Relaxed structures from a DFT study of gaseous V(NH2)4; name: tetraamidovanadium

They can include metastable forms and fragments. An ion may have rearranged or come apart. Learned potentials proposed many of the starting structures.

The neutral form of V(NH2)4 (8 H, 4 N and 1 V atoms, doublet), relaxed in ωB97X-D3(BJ):
13
pbc="F F F"
V 0 0 0
N -0.442 -1.567 -0.873
H -0.601 -1.617 -1.872
H -0.884 -2.352 -0.41
N -1.384 1.17 0.362
H -2.04 1.032 1.121
H -1.782 1.786 -0.336
N 0.677 -0.509 1.642
H 1.285 -1.31 1.765
H 0.783 0.131 2.419
N 1.149 0.905 -1.128
H 1.87 0.443 -1.669
H 1.37 1.887 -1.021

The cation of V(NH2)4 (8 H, 4 N and 1 V atoms, charge +1, singlet), relaxed in ωB97X-D3(BJ):
13
pbc="F F F"
V -0.001 -0.001 0
N -0.445 -1.483 -0.885
H -1.301 -1.648 -1.405
H 0.132 -2.319 -0.828
N -1.446 1.016 0.233
H -1.96 1.155 1.096
H -1.789 1.611 -0.517
N 0.677 -0.437 1.588
H 0.281 -1.203 2.128
H 1.516 -0.061 2.014
N 1.218 0.907 -0.931
H 1.769 0.559 -1.708
H 1.348 1.905 -0.786

The anion of V(NH2)4 (8 H, 4 N and 1 V atoms, charge -1, triplet), relaxed in ωB97X-D3(BJ):
13
pbc="F F F"
V 0.001 0 0.002
N -0.614 -1.156 -1.469
H -0.16 -2.043 -1.661
H -1.603 -1.265 -1.667
N 1.949 -0.147 -0.245
H 2.596 0.309 0.389
H 2.359 -0.131 -1.173
N -0.115 -0.224 1.954
H -1.004 -0.151 2.437
H 0.447 -0.915 2.439
N -1.218 1.527 -0.24
H -1.208 2.314 0.4
H -1.429 1.882 -1.166
